Relaxed crystal structures

CaMg4O5 (R-3m), relaxed in r2SCAN:
{"group": "R-3m", "cell": {"a": 3.057, "c": 37.61}, "sites": [["Ca", "3a", 0, 0, 0], ["Mg", "6c", 0, 0, 0.4041], ["Mg", "6c", 0, 0, 0.1986], ["O", "6c", 0, 0, 0.2943], ["O", "6c", 0, 0, 0.1027], ["O", "3b", 0, 0, 0.5]]}

CaMg4O5 (C2/m), relaxed in r2SCAN:
{"group": "C2/m", "cell": {"a": 10.167, "b": 3.056, "c": 7.553, "beta": 119.27}, "sites": [["Ca", "2a", 0, 0, 0], ["Mg", "4i", 0.195, 0, 0.791], ["Mg", "4i", 0.3989, 0, 0.593], ["O", "4i", 0.207, 0, 0.3129], ["O", "4i", 0.3933, 0, 0.1148], ["O", "2c", 0, 0, 0.5]]}

CaMg3O4 (R-3m), relaxed in r2SCAN:
{"group": "R-3m", "cell": {"a": 3.078, "c": 30.312}, "sites": [["Ca", "3a", 0, 0, 0], ["Mg", "6c", 0, 0, 0.2458], ["Mg", "3b", 0, 0, 0.5], ["O", "6c", 0, 0, 0.3816], ["O", "6c", 0, 0, 0.1271]]}

CaMg3AlO4N (R3m), relaxed in r2SCAN:
{"group": "R3m", "cell": {"a": 3.029, "c": 37.637}, "sites": [["Ca", "3a", 0, 0, 0], ["Al", "3a", 0, 0, 0.4075], ["Mg", "3a", 0, 0, 0.8007], ["Mg", "3a", 0, 0, 0.1982], ["Mg", "3a", 0, 0, 0.5956], ["N", "3a", 0, 0, 0.0975], ["O", "3a", 0, 0, 0.7061], ["O", "3a", 0, 0, 0.5002], ["O", "3a", 0, 0, 0.8976], ["O", "3a", 0, 0, 0.2947]]}

CaMg3ScO4N (R3m), relaxed in r2SCAN:
{"group": "R3m", "cell": {"a": 3.119, "c": 38.145}, "sites": [["Ca", "3a", 0, 0, 0], ["Sc", "3a", 0, 0, 0.4087], ["Mg", "3a", 0, 0, 0.8054], ["Mg", "3a", 0, 0, 0.2015], ["Mg", "3a", 0, 0, 0.5975], ["N", "3a", 0, 0, 0.104], ["O", "3a", 0, 0, 0.7052], ["O", "3a", 0, 0, 0.5045], ["O", "3a", 0, 0, 0.9004], ["O", "3a", 0, 0, 0.296]]}

CaMgHf2O6 (Pmc21), relaxed in r2SCAN:
{"group": "Pmc2_1", "cell": {"a": 7.888, "b": 5.453, "c": 5.57}, "sites": [["Ca", "2a", 0, 0.7245, 0.055], ["Mg", "2b", 0.5, 0.7271, 0.977], ["Hf", "4c", 0.2544, 0.7582, 0.5027], ["O", "2a", 0, 0.8603, 0.4661], ["O", "2b", 0.5, 0.6306, 0.583], ["O", "4c", 0.1931, 0.4491, 0.2976], ["O", "4c", 0.3157, 0.0876, 0.6656]]}

CaMg4O5 (R-3m), relaxed in r2SCAN:
{"group": "R-3m", "cell": {"a": 3.057, "c": 75.221}, "sites": [["Mg", "3a", 0, 0, 0], ["O", "6c", 0, 0, 0.3493], ["Mg", "6c", 0, 0, 0.3014], ["O", "6c", 0, 0, 0.0478], ["Ca", "6c", 0, 0, 0.4007], ["O", "6c", 0, 0, 0.2465], ["Mg", "6c", 0, 0, 0.1027], ["O", "6c", 0, 0, 0.452], ["Mg", "6c", 0, 0, 0.1986], ["O", "6c", 0, 0, 0.1507], ["Mg", "3b", 0, 0, 0.5]]}

CaMg3O4 (R-3m), relaxed in r2SCAN:
{"group": "R-3m", "cell": {"a": 3.077, "c": 60.656}, "sites": [["Ca", "6c", 0, 0, 0.3093], ["Mg", "6c", 0, 0, 0.0678], ["Mg", "6c", 0, 0, 0.4407], ["Mg", "6c", 0, 0, 0.1864], ["O", "3a", 0, 0, 0], ["O", "6c", 0, 0, 0.3815], ["O", "6c", 0, 0, 0.2458], ["O", "6c", 0, 0, 0.1271], ["O", "3b", 0, 0, 0.5]]}

CaMg3O4 (P63/mmc), relaxed in r2SCAN:
{"group": "P6_3/mmc", "cell": {"a": 3.061, "c": 20.336}, "sites": [["Ca", "2c", "1/3", "2/3", 0.25], ["Mg", "2a", 0, 0, 0], ["Mg", "4f", "1/3", "2/3", 0.6182], ["O", "4f", "1/3", "2/3", 0.0591], ["O", "4e", 0, 0, 0.1768]]}
